Relaxed structures from a DFT study of an O vacancy in a stack of amorphous Al2O3 between TiN(001) electrodes

They can include metastable forms and reference structures, such as a clean host or a free molecule. Learned potentials proposed many of the starting structures, and made any amorphous part.

A periodic cell (Al68N65O101Ti65), relaxed in r2SCAN:
299
Lattice="10.79 0 0 0 10.79 0 0.0712 -0.8978 25.9764" pbc="T T T"
N 6.669 0.214 0.047
N 8.283 2.711 0.018
Ti 10.254 3.097 0.032
Ti 1.169 5.701 0.024
N 0.809 7.696 0.038
N 9.116 9.346 0.05
Ti 8.697 0.608 0.074
Ti 2.082 1.43 0.063
Ti 5.438 6.491 0.06
N 7.449 6.908 0.069
Ti 9.494 7.326 0.06
Ti 2.87 8.12 0.077
Ti 7.118 8.978 0.117
Ti 0.35 9.695 0.121
Ti 4.625 10.592 0.092
Ti 4.136 1.893 2.03
N 3.728 3.965 2.042
Ti 3.307 6.037 2.033
Ti 6.636 0.239 2.142
N 8.717 0.644 2.146
Ti 0.006 1.07 2.108
N 2.07 1.475 2.094
N 6.216 2.307 2.068
Ti 8.29 2.723 2.127
N 10.363 3.134 2.089
Ti 1.651 3.549 2.057
Ti 5.801 4.385 2.088
N 7.867 4.792 2.103
Ti 9.932 5.199 2.099
N 1.23 5.619 2.087
N 5.386 6.457 2.11
Ti 7.451 6.864 2.144
N 9.532 7.279 2.145
Ti 0.831 7.685 2.139
N 2.897 8.11 2.119
Ti 4.976 8.535 2.095
N 7.049 8.948 2.128
Ti 2.494 10.184 2.086
N 4.564 10.608 2.113
Ti 9.128 9.347 2.178
N 0.417 9.769 2.153
N 6.64 0.233 4.244
N 10.786 1.062 4.222
Ti 2.072 1.474 4.188
N 4.147 1.894 4.187
Ti 6.225 2.31 4.218
N 8.297 2.72 4.22
Ti 10.365 3.136 4.2
N 1.654 3.55 4.195
Ti 3.732 3.965 4.19
N 5.802 4.381 4.195
Ti 7.87 4.79 4.232
N 9.952 5.206 4.207
Ti 1.25 5.626 4.219
N 3.312 6.036 4.205
Ti 5.372 6.45 4.208
N 7.465 6.87 4.245
Ti 2.902 8.111 4.215
N 4.976 8.53 4.201
Ti 0.418 9.771 4.24
N 2.488 10.189 4.205
Ti 4.551 10.615 4.202
Ti 8.72 0.651 4.255
Ti 9.544 7.276 4.264
N 0.822 7.694 4.257
Ti 7.05 8.945 4.261
N 9.124 9.36 4.279
N 4.558 -0.182 6.305
Ti 6.638 0.214 6.347
Ti 10.791 1.064 6.34
N 2.072 1.476 6.294
Ti 4.143 1.908 6.334
N 6.224 2.305 6.296
Ti 8.3 2.714 6.328
N 10.377 3.142 6.343
Ti 1.668 3.561 6.326
N 3.728 3.963 6.283
Ti 5.779 4.374 6.299
N 7.884 4.798 6.323
Ti 9.985 5.22 6.314
N 1.246 5.626 6.329
N 5.386 6.455 6.309
N 2.899 8.11 6.336
Ti 4.97 8.529 6.317
N 7.049 8.945 6.34
N 0.412 9.773 6.345
Ti 2.483 10.194 6.329
N 8.716 0.647 6.364
Ti 3.312 6.018 6.368
Ti 7.468 6.888 6.358
N 9.545 7.282 6.366
Ti 0.827 7.691 6.374
Ti 9.128 9.36 6.375
Ti 4.483 -0.244 8.338
Ti 2.003 1.413 8.328
Ti 6.294 2.385 8.315
Ti 3.803 3.959 8.321
Ti 7.895 4.749 8.343
Ti 5.391 6.448 8.337
Ti 8.804 0.716 8.403
Ti 10.295 3.178 8.424
N 5.822 4.377 8.434
N 9.955 5.232 8.415
Ti 1.213 5.65 8.359
Ti 9.559 7.222 8.379
Ti 2.948 8.177 8.408
N 4.976 8.529 8.443
Ti 6.969 8.934 8.361
Ti 0.464 9.782 8.378
N 6.636 0.23 8.542
N 10.793 1.065 8.502
N 4.151 1.895 8.506
N 8.309 2.727 8.501
N 1.65 3.57 8.501
N 2.473 10.198 8.481
N 3.352 6.028 8.593
N 7.468 6.861 8.607
N 9.138 9.342 8.591
N 0.816 7.683 8.664
Al 6.576 0.364 10.418
Al 4.13 1.894 10.431
Al 1.635 3.496 10.428
O 4.654 -0.053 10.475
O 2.196 1.599 10.465
O 6.095 2.227 10.487
O 10.607 3.564 10.514
O 3.523 3.886 10.453
Al 3.537 5.867 10.508
Al 7.21 6.809 10.499
O 7.224 8.8 10.509
O 8.518 0.343 10.6
O 7.869 5.001 10.627
O 5.403 6.41 10.631
O 2.818 8.123 10.562
Al 9.142 9.316 10.567
O 0.293 9.609 10.616
Al 0.923 7.773 10.692
O 1.568 5.809 10.76
O 9.678 7.489 10.885
Al 1.228 0.233 11.185
Al 6.834 3.645 11.315
Al 9.373 4.348 11.447
Al 3.778 9.387 11.37
O 8.357 2.896 11.944
O 10.731 1.124 12.046
Al 8.92 1.195 12.121
O 6.633 0.048 12.197
O 4.349 1.9 12.245
O 1.665 3.434 12.241
O 2.48 10.302 12.24
O 3.578 6.014 12.331
Al 6.864 9 12.301
O 7.271 7.096 12.371
O 5.064 8.62 12.423
Al 5.349 6.456 12.532
O 8.727 9.174 12.538
O 5.967 4.585 12.575
Al 1.829 5.899 12.568
Al 9.185 7.27 12.739
O 0.965 7.522 12.68
O 9.763 5.449 12.84
Al 3.11 2.791 12.998
Al 0.602 2.287 13.145
Al 5.542 0.96 13.214
O 8.886 0.643 13.85
O 2.061 1.618 13.859
O 1.481 5.032 14.041
Al 2.692 -0.152 14.106
O 4.511 -0.085 14.123
O 6.405 2.164 14.074
Al 5.712 3.706 14.072
O 10.125 2.95 14.173
O 3.916 3.668 14.283
O 5.212 7.009 14.294
Al 1.329 8.303 14.261
Al 8.606 9.689 14.332
O 2.999 8.774 14.355
Al 4.799 8.832 14.381
Al 10.591 4.681 14.469
O 6.796 9.428 14.532
O 9.313 7.985 14.574
O 0.823 9.996 14.688
Al 9.1 1.671 15.289
O 6.265 4.743 15.401
Al 2.614 4.103 15.464
O 9.416 5.475 15.543
O 0.892 7.186 15.547
Al 4.938 5.961 15.623
O 3.212 5.687 15.928
O 2.713 0.494 15.984
O 0.924 3.964 16.054
Al 9.967 7.163 16.104
O 8.39 -0.067 16.158
Al 1.003 0.109 16.175
Al 7.947 4.73 16.174
Al 6.454 10.115 16.247
O 8.129 2.896 16.295
O 4.93 9.095 16.293
O 10.584 1.43 16.382
O 5.812 1.041 16.646
Al 4.029 1.359 16.775
O 3.475 3.082 16.869
Al 1.83 6.28 16.925
O 5.178 6.544 17.239
O 9.9 8.656 17.211
Al 0.344 2.891 17.282
Al 6.834 2.273 17.427
Al 4.222 8.039 17.527
O 7.759 5.712 17.56
O 2.465 7.843 17.632
O 1.114 -0.563 17.833
O 0.186 6.579 17.751
Al 8.806 9.923 17.767
O 7.081 9.47 17.856
Al 0.755 8.431 18.094
O 6.017 3.651 18.172
Al 6.2 5.457 18.206
O 1.946 4.999 18.264
O 3.856 0.801 18.431
O 1.53 2.233 18.418
O 10.066 3.796 18.387
Al 2.848 3.518 18.576
Al 2.113 0.592 18.716
O 7.887 1.529 18.747
Al 0.212 5.311 19.071
O 4.801 8.147 19.189
Al 8.917 2.874 19.379
Al 6.335 8.955 19.374
O 9.317 9.995 19.502
O 5.485 5.538 19.811
O 0.493 8.344 19.851
O 9.635 6.184 20.024
O 3.723 3.333 20.11
O 5.757 -0.422 20.203
O 5.747 1.961 20.221
Al 5.711 3.732 20.193
O 7.77 3.9 20.206
O 7.555 8.038 20.199
Al 9.449 8.028 20.242
O 2.522 0.346 20.341
Al 4.339 0.809 20.26
Al 7.003 0.824 20.26
O 10.041 1.99 20.432
Al 4.582 6.905 20.5
O 0.979 4.536 20.569
O 2.843 6.795 20.628
Al 9.694 0.274 20.926
Al 8.685 5.138 21.106
Al 1.723 8.092 21.116
Al 0.259 3.139 21.444
O 8.03 0.325 21.581
Al 1.967 5.549 21.743
O 5.385 7.574 21.889
O 0.201 0.061 22.029
Al 2.027 0.401 22.035
Al 3.704 3.123 22.027
O 5.457 3.825 22.006
Al 7.297 7.7 21.996
O 9.205 8.189 21.997
O 3.984 1.189 22.129
O 1.744 2.398 22.097
O 9.752 4.144 22.101
O 7.485 5.925 22.087
O 2.409 9.34 22.084
O 0.875 6.934 22.152
Al 6.554 4.738 23.099
Al 10.412 7.628 23.192
Al 7.478 -0.317 23.289
O 6.896 8.723 23.423
Al 5.036 7.878 23.698
Al 4.569 0.606 23.772
O 6.293 0.876 23.769
O 3.434 3.284 23.834
Al 10.763 0.131 23.904
O 2.003 0.345 23.873
O 0.935 4.459 23.864
Al 9.803 4.516 23.89
Al 3.509 5.314 23.853
O 5.325 5.757 23.904
O 3.22 7.314 23.906
Al 2.473 9.109 23.895
O 4.333 9.613 23.888
O 9.022 -0.259 24.029
O 10.688 2.015 23.961
Al 1.575 2.765 23.974
O 7.948 4.079 23.968
O 9.66 6.31 24.015
O 0.541 8.949 23.991
N 4.23 0.98 25.676
N 3.352 5.167 25.795
N 5.118 7.686 25.822
N 0.077 0.135 25.942
N 1.727 2.629 25.898
N 5.865 3.493 25.903
N 9.967 4.294 25.881
N 2.541 9.261 25.896
Ti 6.376 1.401 25.956
Ti 3.881 3.085 25.953
Ti 7.86 3.886 25.961

A periodic cell (Al68N65O101Ti65), relaxed in r2SCAN:
299
Lattice="10.79 0 0 0 10.79 0 0.0712 -0.8978 25.9764" pbc="T T T"
N 6.671 0.229 0.044
N 8.287 2.721 0.02
Ti 10.268 3.108 0.015
Ti 1.207 5.694 0.017
Ti 5.462 6.509 0.044
Ti 9.506 7.324 0.046
N 0.827 7.704 0.013
N 9.119 9.35 0.036
Ti 8.694 0.621 0.067
Ti 2.067 1.443 0.086
N 7.466 6.914 0.071
Ti 2.894 8.146 0.081
Ti 7.119 8.985 0.127
Ti 0.349 9.703 0.118
Ti 4.636 10.629 0.093
Ti 1.653 3.559 2.043
N 3.734 3.977 2.038
Ti 3.324 6.049 2.004
Ti 6.645 0.254 2.145
N 8.722 0.652 2.144
Ti 10.792 1.079 2.107
N 2.073 1.485 2.102
Ti 4.143 1.905 2.055
N 6.224 2.319 2.078
Ti 8.301 2.733 2.127
N 10.37 3.144 2.078
Ti 5.811 4.394 2.09
N 7.878 4.801 2.099
Ti 9.947 5.206 2.08
N 1.244 5.63 2.064
N 5.398 6.468 2.102
Ti 7.463 6.87 2.142
N 9.545 7.285 2.134
Ti 0.844 7.694 2.12
N 2.906 8.123 2.116
Ti 4.982 8.549 2.093
N 7.057 8.958 2.128
N 0.422 9.776 2.149
Ti 2.494 10.196 2.088
N 4.569 10.622 2.115
Ti 9.139 9.353 2.171
N 6.646 0.242 4.246
N 10.79 1.07 4.22
Ti 2.074 1.486 4.187
N 4.153 1.905 4.197
Ti 6.231 2.32 4.223
N 8.304 2.729 4.218
Ti 10.374 3.148 4.195
N 1.661 3.561 4.19
Ti 3.735 3.979 4.188
N 5.809 4.391 4.195
Ti 7.88 4.8 4.226
N 9.961 5.215 4.197
Ti 1.259 5.636 4.204
N 3.319 6.047 4.193
Ti 5.378 6.46 4.204
N 7.473 6.878 4.241
N 0.829 7.702 4.247
Ti 2.909 8.117 4.206
N 4.983 8.539 4.199
Ti 0.423 9.777 4.236
N 2.493 10.198 4.205
Ti 4.558 10.621 4.206
Ti 8.727 0.659 4.254
Ti 9.554 7.283 4.256
Ti 7.059 8.953 4.259
N 9.131 9.367 4.275
N 4.562 -0.175 6.307
Ti 6.644 0.219 6.348
Ti 10.796 1.073 6.338
N 2.077 1.484 6.295
Ti 4.146 1.916 6.327
N 6.23 2.313 6.3
Ti 8.307 2.723 6.325
N 10.383 3.149 6.339
Ti 1.671 3.571 6.327
N 3.733 3.973 6.282
Ti 5.785 4.385 6.296
N 7.89 4.806 6.321
Ti 9.992 5.229 6.31
N 1.251 5.634 6.317
N 5.391 6.463 6.306
N 2.904 8.117 6.331
Ti 4.975 8.535 6.314
N 7.055 8.951 6.338
N 0.417 9.779 6.343
Ti 2.487 10.199 6.328
N 8.721 0.654 6.364
Ti 3.316 6.028 6.367
Ti 7.475 6.896 6.354
N 9.551 7.29 6.361
Ti 0.832 7.695 6.37
Ti 9.134 9.367 6.374
Ti 4.487 -0.24 8.338
Ti 2.006 1.421 8.328
Ti 6.299 2.39 8.316
Ti 3.808 3.968 8.321
Ti 7.899 4.756 8.342
Ti 5.395 6.456 8.335
Ti 8.809 0.721 8.404
Ti 10.299 3.185 8.422
N 5.826 4.383 8.43
N 9.96 5.239 8.409
Ti 1.218 5.657 8.354
Ti 9.564 7.229 8.376
Ti 2.951 8.18 8.405
N 4.98 8.535 8.441
Ti 6.975 8.939 8.362
Ti 0.467 9.787 8.377
N 6.64 0.236 8.541
N 10.797 1.071 8.5
N 4.155 1.901 8.504
N 8.313 2.735 8.499
N 1.654 3.576 8.497
N 2.477 10.204 8.478
N 3.355 6.034 8.59
N 7.472 6.867 8.607
N 9.142 9.348 8.591
N 0.819 7.689 8.661
Al 6.578 0.362 10.42
Al 4.132 1.9 10.43
Al 1.637 3.507 10.426
O 3.527 3.89 10.448
O 4.657 -0.052 10.473
O 2.197 1.604 10.462
O 6.098 2.23 10.485
O 10.608 3.57 10.512
Al 3.537 5.878 10.507
Al 7.213 6.817 10.504
O 7.226 8.806 10.516
O 8.52 0.346 10.601
O 7.871 5.005 10.627
O 5.404 6.416 10.63
O 2.82 8.12 10.56
Al 9.142 9.318 10.574
O 0.295 9.612 10.615
Al 0.922 7.775 10.695
O 1.569 5.807 10.754
O 9.68 7.492 10.885
Al 1.229 0.238 11.184
Al 6.836 3.647 11.316
Al 9.374 4.351 11.449
Al 3.78 9.387 11.37
O 8.359 2.898 11.945
O 10.73 1.129 12.044
Al 8.918 1.196 12.125
O 6.633 0.051 12.199
O 4.348 1.9 12.243
O 1.669 3.441 12.237
O 2.481 10.303 12.235
O 3.576 6.013 12.328
Al 6.866 9.004 12.321
O 7.272 7.098 12.376
O 5.061 8.62 12.425
Al 5.348 6.455 12.533
O 8.734 9.175 12.545
O 5.965 4.586 12.573
Al 1.828 5.888 12.567
Al 9.189 7.271 12.747
O 0.963 7.514 12.681
O 9.766 5.45 12.842
Al 3.11 2.791 12.997
Al 0.603 2.293 13.14
Al 5.538 0.958 13.216
O 8.883 0.646 13.854
O 2.059 1.618 13.853
O 1.485 5.026 14.045
Al 2.682 -0.158 14.101
O 4.503 -0.088 14.124
O 6.401 2.163 14.072
Al 5.712 3.706 14.07
O 10.128 2.954 14.172
O 3.917 3.667 14.283
O 5.199 7.002 14.294
Al 1.315 8.289 14.27
Al 8.615 9.687 14.347
O 2.984 8.771 14.353
Al 4.783 8.823 14.38
Al 10.595 4.682 14.479
O 6.796 9.419 14.52
O 9.316 7.977 14.584
O 0.801 9.986 14.674
Al 9.104 1.68 15.286
O 6.266 4.744 15.396
Al 2.617 4.091 15.473
O 9.411 5.465 15.548
Al 4.936 5.955 15.628
O 0.886 7.171 15.561
O 3.212 5.672 15.947
O 2.694 0.479 15.974
O 0.924 3.971 16.065
Al 9.962 7.143 16.122
O 8.4 -0.102 16.155
Al 0.981 0.096 16.161
Al 7.941 4.723 16.179
Al 6.452 10.094 16.244
O 8.123 2.889 16.292
O 4.92 9.081 16.289
O 10.582 1.435 16.377
O 5.813 1.023 16.639
Al 4.024 1.338 16.757
O 3.467 3.06 16.866
Al 1.824 6.251 16.946
O 5.186 6.54 17.24
O 9.883 8.612 17.242
Al 0.348 2.89 17.292
Al 6.825 2.265 17.425
Al 4.214 8.024 17.531
O 7.758 5.707 17.564
O 2.461 7.818 17.647
O 1.081 -0.594 17.806
O 0.194 6.548 17.775
O 7.076 9.432 17.843
Al 8.799 9.892 17.774
O 5.999 3.65 18.145
Al 0.752 8.398 18.118
Al 6.2 5.45 18.214
O 1.947 4.971 18.295
O 3.842 0.763 18.402
O 1.531 2.207 18.416
O 10.078 3.783 18.411
Al 2.851 3.491 18.588
Al 2.095 0.554 18.68
O 7.897 1.512 18.728
Al 0.242 5.289 19.125
O 4.78 8.116 19.198
Al 8.922 2.856 19.386
Al 6.333 8.902 19.359
O 9.303 9.971 19.516
O 5.485 5.524 19.82
O 0.505 8.304 19.882
O 9.643 6.172 20.038
O 5.721 1.929 20.142
O 3.725 3.344 20.118
O 5.776 -0.461 20.164
Al 4.334 0.718 20.212
Al 6.992 0.81 20.221
Al 5.689 3.705 20.169
O 7.742 3.887 20.166
O 7.562 8.005 20.187
O 2.497 0.225 20.282
Al 9.456 8.013 20.251
O 10.025 1.963 20.447
Al 4.55 6.871 20.517
O 0.96 4.503 20.647
O 2.836 6.694 20.742
Al 9.667 0.257 20.937
Al 8.648 5.129 21.067
Al 1.736 8.006 21.158
Al 0.225 3.096 21.509
O 7.993 0.362 21.583
O 5.38 7.598 21.879
O 0.183 0.028 22.026
Al 2.023 0.352 21.975
O 3.997 1.093 21.994
O 1.752 2.315 22.036
Al 3.746 3.017 22.01
O 5.472 3.776 21.998
Al 1.795 5.409 22.013
Al 7.292 7.71 21.986
O 9.183 8.196 22.007
O 9.661 4.101 22.071
O 7.476 5.926 22.071
O 2.392 9.306 22.097
O 0.847 6.92 22.235
Al 6.567 4.713 23.075
Al 10.376 7.656 23.22
Al 7.407 -0.21 23.295
O 6.855 8.812 23.371
O 0.952 4.377 23.581
Al 5.074 8.114 23.638
Al 4.425 0.86 23.8
O 6.212 0.974 23.818
O 3.55 2.7 23.827
Al 9.776 4.498 23.845
Al 3.631 5.595 23.826
Al 10.729 0.117 23.885
O 2.016 0.36 23.855
O 10.687 1.997 23.921
Al 1.621 2.636 23.922
O 5.415 5.757 23.91
O 3.3 7.426 23.889
Al 2.478 9.189 23.907
O 4.315 9.767 23.911
O 8.973 -0.226 24.019
O 7.943 4.065 23.973
O 9.655 6.294 24.005
O 0.519 8.984 24
N 3.373 5.171 25.703
N 4.229 0.984 25.818
N 10.006 4.295 25.825
N 5.134 7.717 25.812
N 0.071 0.145 25.932
N 1.726 2.649 25.862
Ti 3.89 3.085 25.949
N 5.874 3.499 25.913
N 2.541 9.279 25.904
Ti 6.372 1.412 25.956
Ti 7.871 3.886 25.957

A periodic cell (Al68N65O101Ti65), relaxed in r2SCAN:
299
Lattice="10.79 0 0 0 10.79 0 0.0712 -0.8978 25.9764" pbc="T T T"
N 6.673 0.22 0.042
N 8.286 2.719 0.025
Ti 10.273 3.119 0.024
Ti 3.83 3.956 0.014
Ti 7.76 4.774 0.028
Ti 1.217 5.701 0.009
Ti 5.43 6.497 0.035
N 0.824 7.699 0.035
N 9.118 9.351 0.035
Ti 8.698 0.621 0.065
Ti 2.073 1.423 0.096
N 7.455 6.907 0.057
Ti 9.518 7.333 0.066
Ti 2.88 8.138 0.097
Ti 7.122 8.975 0.111
Ti 0.348 9.702 0.115
Ti 4.634 10.615 0.084
Ti 3.317 6.04 2.048
Ti 6.644 0.239 2.144
N 8.722 0.648 2.143
Ti 10.794 1.076 2.105
N 2.072 1.476 2.111
Ti 4.142 1.886 2.064
N 6.223 2.307 2.084
Ti 8.3 2.726 2.131
N 10.366 3.14 2.084
Ti 1.65 3.551 2.069
N 3.733 3.964 2.066
Ti 5.808 4.388 2.104
N 7.874 4.796 2.111
Ti 9.947 5.203 2.085
N 1.241 5.622 2.087
N 5.389 6.46 2.102
Ti 7.454 6.869 2.136
N 9.539 7.282 2.14
Ti 0.839 7.688 2.138
N 2.903 8.115 2.13
Ti 4.982 8.539 2.094
N 7.054 8.95 2.123
N 0.419 9.771 2.15
Ti 2.494 10.187 2.096
N 4.567 10.61 2.113
Ti 9.133 9.349 2.17
N 6.644 0.234 4.246
N 10.788 1.064 4.223
Ti 2.071 1.474 4.197
N 4.152 1.895 4.205
Ti 6.231 2.311 4.229
N 8.302 2.722 4.222
Ti 10.369 3.139 4.199
N 1.658 3.553 4.203
Ti 3.737 3.967 4.2
N 5.806 4.383 4.206
Ti 7.876 4.795 4.224
N 9.958 5.209 4.202
Ti 1.253 5.63 4.224
N 3.317 6.04 4.211
Ti 5.379 6.454 4.214
N 7.469 6.873 4.242
Ti 2.905 8.114 4.215
N 4.982 8.532 4.201
Ti 0.418 9.772 4.24
N 2.491 10.191 4.211
Ti 4.558 10.614 4.21
Ti 8.726 0.652 4.254
Ti 9.549 7.279 4.256
N 0.826 7.696 4.257
Ti 7.057 8.946 4.26
N 9.128 9.362 4.276
N 4.561 -0.181 6.31
Ti 6.644 0.213 6.35
Ti 10.792 1.066 6.346
N 2.074 1.478 6.301
Ti 4.144 1.909 6.334
N 6.229 2.307 6.304
Ti 8.306 2.717 6.327
N 10.38 3.143 6.343
Ti 1.668 3.563 6.33
N 3.731 3.966 6.292
Ti 5.786 4.378 6.305
N 7.888 4.801 6.322
Ti 9.987 5.222 6.318
N 1.248 5.628 6.332
N 5.39 6.456 6.312
N 2.902 8.111 6.336
Ti 4.974 8.529 6.319
N 7.053 8.945 6.338
N 0.414 9.774 6.346
Ti 2.485 10.193 6.332
N 8.719 0.648 6.364
Ti 3.313 6.021 6.367
Ti 7.474 6.89 6.358
N 9.548 7.284 6.363
Ti 0.828 7.691 6.376
Ti 9.13 9.361 6.376
Ti 4.485 -0.244 8.34
Ti 2.003 1.414 8.332
Ti 6.298 2.386 8.318
Ti 3.807 3.962 8.328
Ti 7.897 4.751 8.345
Ti 5.395 6.45 8.336
Ti 8.807 0.716 8.405
Ti 10.296 3.178 8.426
N 5.825 4.378 8.438
N 9.957 5.233 8.415
Ti 1.213 5.652 8.36
Ti 9.56 7.223 8.38
Ti 2.95 8.176 8.407
N 4.978 8.53 8.444
Ti 6.972 8.934 8.361
Ti 0.465 9.782 8.38
N 6.638 0.231 8.541
N 10.795 1.065 8.507
N 4.153 1.895 8.507
N 8.311 2.728 8.501
N 1.652 3.572 8.501
N 2.475 10.198 8.485
N 3.354 6.029 8.591
N 7.47 6.862 8.606
N 9.139 9.343 8.59
N 0.817 7.684 8.664
Al 6.576 0.361 10.418
Al 4.131 1.894 10.431
Al 1.636 3.506 10.427
O 4.656 -0.055 10.473
O 2.198 1.603 10.468
O 6.096 2.225 10.485
O 10.607 3.564 10.514
O 3.525 3.888 10.455
Al 3.536 5.882 10.506
Al 7.211 6.812 10.5
O 7.223 8.801 10.51
O 8.517 0.342 10.598
O 7.869 5.003 10.625
O 5.403 6.414 10.63
O 2.822 8.11 10.56
Al 9.14 9.314 10.569
O 0.293 9.606 10.615
Al 0.92 7.771 10.691
O 1.567 5.803 10.752
O 9.674 7.487 10.88
Al 1.228 0.233 11.179
Al 6.832 3.646 11.311
Al 9.371 4.347 11.444
Al 3.78 9.382 11.365
O 8.354 2.895 11.939
O 10.729 1.124 12.037
Al 8.919 1.196 12.116
O 6.631 0.046 12.196
O 4.351 1.897 12.242
O 1.663 3.447 12.24
O 2.482 10.297 12.229
O 3.576 6.015 12.329
Al 6.863 9 12.306
O 7.27 7.095 12.372
O 5.063 8.618 12.422
Al 5.348 6.455 12.531
O 8.729 9.171 12.536
O 5.965 4.585 12.572
Al 1.828 5.891 12.561
Al 9.183 7.268 12.739
O 0.962 7.516 12.673
O 9.763 5.449 12.835
Al 3.11 2.792 12.987
Al 0.6 2.289 13.134
Al 5.541 0.957 13.213
O 8.879 0.641 13.842
O 2.059 1.615 13.84
O 1.48 5.041 14.042
Al 2.687 -0.156 14.092
O 4.506 -0.086 14.123
O 6.402 2.163 14.073
Al 5.71 3.705 14.068
O 10.12 2.95 14.158
O 3.913 3.671 14.272
O 5.206 7.006 14.293
Al 1.322 8.295 14.255
O 2.992 8.772 14.35
Al 8.607 9.686 14.332
Al 4.792 8.829 14.38
Al 10.59 4.678 14.463
O 6.794 9.423 14.525
O 9.307 7.978 14.574
O 0.807 9.989 14.657
Al 9.088 1.672 15.276
O 6.263 4.743 15.396
Al 2.611 4.102 15.454
O 9.415 5.467 15.536
Al 4.935 5.958 15.624
O 0.884 7.191 15.554
O 3.21 5.681 15.933
O 2.694 0.486 15.964
O 0.92 3.952 16.037
Al 0.982 0.1 16.143
Al 9.954 7.154 16.107
O 8.389 -0.075 16.152
Al 7.944 4.728 16.169
Al 6.456 10.107 16.245
O 8.123 2.893 16.285
O 4.926 9.091 16.291
O 10.572 1.425 16.357
O 5.812 1.034 16.644
Al 4.023 1.339 16.752
O 3.476 3.066 16.851
Al 1.825 6.276 16.926
O 5.18 6.543 17.238
O 9.877 8.636 17.223
Al 0.333 2.88 17.26
Al 6.833 2.269 17.426
O 7.77 5.732 17.545
Al 4.22 8.036 17.531
O 2.462 7.835 17.639
O 1.079 -0.582 17.792
O 0.177 6.567 17.751
O 7.086 9.453 17.846
Al 8.806 9.922 17.772
Al 0.742 8.417 18.09
O 6.041 3.669 18.159
Al 6.218 5.473 18.206
O 1.928 4.984 18.254
O 3.834 0.754 18.396
O 1.52 2.215 18.387
O 10.057 3.781 18.367
Al 2.834 3.502 18.547
Al 2.087 0.567 18.67
O 7.902 1.524 18.735
Al 0.194 5.288 19.061
O 4.812 8.135 19.189
Al 8.924 2.867 19.381
Al 6.352 8.935 19.364
O 9.305 10 19.517
O 5.508 5.539 19.814
O 0.488 8.33 19.852
O 9.633 6.164 20.036
O 5.716 1.938 20.12
O 3.72 3.356 20.063
Al 5.67 3.711 20.146
O 5.772 -0.444 20.179
Al 4.324 0.74 20.209
Al 6.989 0.827 20.238
O 7.798 3.885 20.232
O 7.562 8.024 20.21
Al 9.451 8.011 20.249
O 2.469 0.27 20.282
O 10.029 1.998 20.462
Al 4.596 6.896 20.503
O 0.951 4.497 20.559
O 2.853 6.782 20.595
Al 9.671 0.277 20.946
Al 8.688 5.131 21.134
Al 1.731 8.072 21.11
Al 0.252 3.111 21.492
O 7.997 0.365 21.59
Al 2.002 5.497 21.663
O 5.377 7.576 21.904
O 0.198 0.081 22.036
Al 2.048 0.383 21.992
O 3.971 1.106 21.994
Al 3.711 3.086 22.002
O 5.456 3.769 21.957
Al 7.3 7.709 22.014
O 9.219 8.167 22.007
O 1.776 2.401 22.074
O 7.473 5.921 22.109
O 0.91 6.889 22.145
O 2.397 9.326 22.085
O 9.797 4.178 22.179
Al 6.46 4.73 23.068
Al 10.448 7.605 23.182
Al 7.41 -0.238 23.312
O 6.87 8.781 23.402
Al 5.018 7.989 23.686
Al 4.424 0.838 23.794
O 6.205 0.944 23.815
O 3.604 2.725 23.845
Al 10.748 0.169 23.89
O 2.025 0.372 23.861
O 10.742 2.097 23.922
O 1.498 4.539 23.918
Al 9.562 4.518 23.919
Al 3.349 5.434 23.881
O 5.236 5.691 23.908
O 3.202 7.349 23.904
Al 2.467 9.154 23.902
O 4.301 9.708 23.91
O 8.99 -0.191 24.011
Al 1.698 2.696 23.984
O 7.827 4.052 23.962
O 9.683 6.29 24.003
O 0.54 8.954 23.984
N 4.229 0.962 25.817
N 9.989 4.291 25.795
N 3.383 5.158 25.822
N 5.124 7.699 25.79
N 0.075 0.152 25.915
N 1.743 2.619 25.921
N 5.862 3.483 25.941
N 2.537 9.269 25.91
Ti 6.368 1.395 25.964
